Relaxed structures from a DFT study of the aqueous cleavage of the Si-O bond of Si(OH)F2-OSiH3 (a cluster model of SiO2) by F⁻ with NH4⁺; 3 further explicit waters, its parts already together

They can include metastable forms and fragments. Learned potentials proposed many of the starting structures.

The reactants' complex (3 F, 14 H, 1 N, 5 O and 2 Si atoms, singlet), relaxed in B3LYP-D4 in a continuum of water:
25
pbc="F F F"
O 1.589 1.777 0.963
Si 1.423 1.774 -0.616
F 2.283 0.591 -1.29
F 2.107 3.099 -1.203
O -0.076 1.658 -1.152
Si -1.316 1.893 -2.22
F 0.135 0.5 2.457
N 1.191 -1.912 2.058
O -1.457 -1.419 -1.046
O -2.101 -0.017 1.199
O 1.153 -2.131 -0.74
H 0.965 1.246 1.6
H -1.182 0.944 -3.347
H -1.247 3.285 -2.723
H -2.586 1.675 -1.498
H 0.618 -2.657 2.467
H 0.773 -0.969 2.284
H 2.139 -1.976 2.444
H 1.226 -2.029 1.014
H -1.714 -0.915 -0.231
H -2.034 -2.196 -1.057
H -1.27 0.225 1.688
H -2.51 0.826 0.955
H 1.681 -1.404 -1.105
H 0.21 -1.869 -0.901

The products' complex (3 F, 14 H, 1 N, 5 O and 2 Si atoms, singlet), relaxed in B3LYP-D4 in a continuum of water:
25
pbc="F F F"
O 0.229 0.928 -1.948
Si 0.064 -0.718 -2.202
F -1.491 -0.505 -2.879
F 1.628 -0.946 -1.554
O -1.024 1.197 1.702
Si -2.457 1.414 0.901
F 0.59 -1.341 -3.624
N 0.19 -1.403 1.659
O -0.535 -1.769 -1.045
O 2.748 -0.387 0.86
O 1.187 1.909 0.444
H 0.914 1.621 -0.459
H -2.4 2.631 0.053
H -3.522 1.556 1.922
H -2.768 0.244 0.042
H -0.331 -0.538 1.899
H 1.203 -1.183 1.64
H -1.494 -1.898 -1.099
H 3.701 -0.521 0.977
H 1.848 1.233 0.71
H -0.006 -2.146 2.337
H -0.096 -1.69 0.697
H 2.545 -0.651 -0.062
H -0.18 1.516 1.254
H -0.541 1.447 -2.225

An intermediate (3 F, 14 H, 1 N, 5 O and 2 Si atoms, singlet), relaxed in B3LYP-D4 in a continuum of water:
25
pbc="F F F"
O 0.426 1.525 1.303
Si -0.926 0.63 1.673
F -1.91 1.97 1.272
F -1.579 0.652 3.181
O -1.669 -0.3 0.49
Si -2.883 0.05 -0.583
F 0.007 -0.72 2.135
N 0.242 -2.217 -0.414
O 0.67 2.061 -1.401
O 2.901 0.341 1.094
O 2.015 -0.301 -1.451
H 2.73 0.022 0.177
H -4.145 0.386 0.117
H -2.498 1.155 -1.494
H -3.082 -1.183 -1.382
H 2.559 -0.424 -2.244
H -0.133 -2.867 -1.111
H -0.524 -1.642 -0.008
H 0.7 -2.748 0.334
H 0.51 1.988 -0.43
H -0.213 2.054 -1.802
H 3.055 -0.461 1.616
H 1.29 1.049 1.367
H 1.522 0.552 -1.578
H 0.936 -1.572 -0.863

An intermediate (3 F, 14 H, 1 N, 5 O and 2 Si atoms, singlet), relaxed in B3LYP-D4 in a continuum of water:
25
pbc="F F F"
O -1.806 1.618 -0.373
Si -1.216 0.235 0.905
F -2.045 1.12 2.093
F 0.123 1.256 1.086
O -0.422 -0.58 -0.422
Si -0.978 -1.772 -1.401
F -2.682 -0.546 0.516
N 2.103 -0.821 1.747
O -0.646 -0.953 2.033
O 0.187 2.356 -1.966
O 1.987 0.403 -0.995
H -2.548 1.336 -0.933
H -2.094 -1.317 -2.269
H 0.155 -2.165 -2.279
H -1.418 -2.973 -0.647
H 2.563 -1.737 1.795
H 1.062 -0.922 1.911
H -0.925 -0.77 2.941
H -1.071 1.92 -0.992
H 2.504 -0.208 2.465
H 2.26 -0.399 0.814
H 0.476 3.268 -1.813
H 2.388 -0.138 -1.692
H 0.949 1.793 -1.698
H 1.093 -0.003 -0.826

An intermediate (3 F, 14 H, 1 N, 5 O and 2 Si atoms, singlet), relaxed in B3LYP-D4 in a continuum of water:
25
pbc="F F F"
O 0.596 0.232 -1.452
Si -1.133 0.068 -1.345
F -1.288 -0.745 -2.818
F -1.347 1.597 -2.085
O -1.092 1.174 0.335
Si -1.414 2.819 0.417
F -2.816 0.001 -1.082
N 1.321 -2.769 0.119
O -0.903 -1.332 -0.355
O 0.351 0.252 2.282
O 2.347 -0.144 0.5
H 0.852 0.97 -2.02
H -2.771 3.082 -0.101
H -1.347 3.166 1.857
H -0.402 3.608 -0.318
H 1.625 -3.326 -0.686
H 1.212 -3.385 0.931
H -1.734 -1.71 -0.039
H 1.177 0.08 1.761
H 0.405 -2.269 -0.095
H 2.022 -2.035 0.326
H 0.06 -0.617 2.598
H -0.574 0.762 1.108
H 1.738 0.08 -0.265
H 3.113 0.444 0.428
